Relaxed crystal structures

MnIrGe (P-62m), relaxed in r2SCAN+rVV10:
{"group": "P-62m", "cell": {"a": 6.476, "c": 3.685}, "sites": [["Mn", "3g", 0.5891, 0, 0.5], ["Ir", "3f", 0.2571, 0, 0], ["Ge", "2c", "1/3", "2/3", 0], ["Ge", "1b", 0, 0, 0.5]]}

MnIrGe (P63/mmc), relaxed in r2SCAN+rVV10:
{"group": "P6_3/mmc", "cell": {"a": 4.245, "c": 5.543}, "sites": [["Mn", "2a", 0, 0, 0], ["Ir", "2d", "1/3", "2/3", 0.75], ["Ge", "2c", "1/3", "2/3", 0.25]]}

MnIrGe (Pnma), relaxed in r2SCAN+rVV10:
{"group": "Pnma", "cell": {"a": 6.182, "b": 3.958, "c": 7.355}, "sites": [["Mn", "4c", 0.0306, 0.25, 0.1844], ["Ir", "4c", 0.165, 0.25, 0.5582], ["Ge", "4c", 0.77, 0.25, 0.6255]]}

W2Fe3Ge (P63/mmc), relaxed in r2SCAN+rVV10:
{"group": "P6_3/mmc", "cell": {"a": 4.756, "c": 7.924}, "sites": [["W", "4f", "1/3", "2/3", 0.0657], ["Fe", "6h", 0.8287, 0.6574, 0.25], ["Ge", "2a", 0, 0, 0]]}

TaMnFe3Ge (P63mc), relaxed in r2SCAN+rVV10:
{"group": "P6_3mc", "cell": {"a": 4.794, "c": 7.804}, "sites": [["Ta", "2b", "1/3", "2/3", 0.063], ["Mn", "2b", "1/3", "2/3", 0.4306], ["Fe", "6c", 0.8273, 0.1727, 0.2427], ["Ge", "2a", 0, 0, -0.0106]]}

ScReMn2Fe6Ge2 (P3m1), relaxed in rVV10:
{"group": "P3m1", "cell": {"a": 4.818, "c": 7.836}, "sites": [["Re", "1b", "1/3", "2/3", 0.063], ["Mn", "1b", "1/3", "2/3", 0.4208], ["Sc", "1c", "2/3", "1/3", 0.5592], ["Mn", "1c", "2/3", "1/3", 0.9284], ["Fe", "3d", 0.8268, 0.1732, 0.2363], ["Fe", "3d", 0.1741, 0.8259, 0.7468], ["Ge", "1a", 0, 0, 0.9879], ["Ge", "1a", 0, 0, 0.4899]]}

WMn2Fe2Ge (Amm2), relaxed in r2SCAN+rVV10:
{"group": "Amm2", "cell": {"a": 7.841, "b": 4.749, "c": 8.312}, "sites": [["W", "4c", 0.1925, 0, 0.333], ["Mn", "4c", 0.3057, 0, 0.6635], ["Mn", "4c", 0.2492, 0, -0.0046], ["Ge", "2a", 0, 0, 0.8212], ["Fe", "4d", 0, 0.2461, 0.5779], ["Ge", "2b", 0.5, 0, 0.1622], ["Fe", "4e", 0.5, 0.2448, 0.4089]]}

WMnFe3Ge (Amm2), relaxed in r2SCAN+rVV10:
{"group": "Amm2", "cell": {"a": 7.793, "b": 4.749, "c": 8.338}, "sites": [["W", "4c", 0.1873, 0, 0.333], ["Mn", "4c", 0.3066, 0, 0.6612], ["Fe", "4c", 0.2502, 0, -0.0047], ["Ge", "2a", 0, 0, 0.8217], ["Fe", "4d", 0, 0.2466, 0.5779], ["Ge", "2b", 0.5, 0, 0.1635], ["Fe", "4e", 0.5, 0.2448, 0.4103]]}

TaMnFe2OsGe (Cmc21), relaxed in r2SCAN+rVV10:
{"group": "Cmc2_1", "cell": {"a": 4.833, "b": 8.765, "c": 7.88}, "sites": [["Ta", "4a", 0, 0.33, 0.063], ["Mn", "4a", 0, 0.3416, 0.4336], ["Ge", "4a", 0, 0.002, 0.9909], ["Os", "4a", 0, 0.8254, 0.2425], ["Fe", "8b", 0.2587, 0.0839, 0.2442]]}

Nb4Mn4Fe9Os3Ge4 (R3), relaxed in r2SCAN+rVV10:
{"group": "R3", "cell": {"a": 9.788, "c": 11.957}, "sites": [["Ge", "3a", 0, 0, 0], ["Ge", "9b", 0.5075, -0.0003, -0.0005], ["Nb", "3a", 0, 0, 0.3815], ["Nb", "9b", 0.4946, 0, 0.3789], ["Mn", "3a", 0, 0, 0.6274], ["Mn", "9b", 0.5009, -0.0017, 0.6244], ["Os", "9b", 0.2509, 0.0008, 0.5], ["Fe", "9b", 0.7428, 0.0007, 0.5009], ["Fe", "9b", 0.2568, 0.5045, 0.5001], ["Fe", "9b", 0.7515, 0.4961, 0.5018]]}

CeFe3CoGe (P3m1), relaxed in r2SCAN+rVV10:
{"group": "P3m1", "cell": {"a": 5.152, "c": 3.973}, "sites": [["Ce", "1a", 0, 0, 0], ["Fe", "3d", 0.4975, 0.5025, 0.4889], ["Co", "1b", "1/3", "2/3", 0.0239], ["Ge", "1c", "2/3", "1/3", 0.9825]]}

MgMnCo3Ge (P63mc), relaxed in r2SCAN+rVV10:
{"group": "P6_3mc", "cell": {"a": 4.83, "c": 7.783}, "sites": [["Mg", "2b", "1/3", "2/3", 0.063], ["Mn", "2b", "1/3", "2/3", 0.4271], ["Co", "6c", 0.8264, 0.1736, 0.2418], ["Ge", "2a", 0, 0, 0.9901]]}
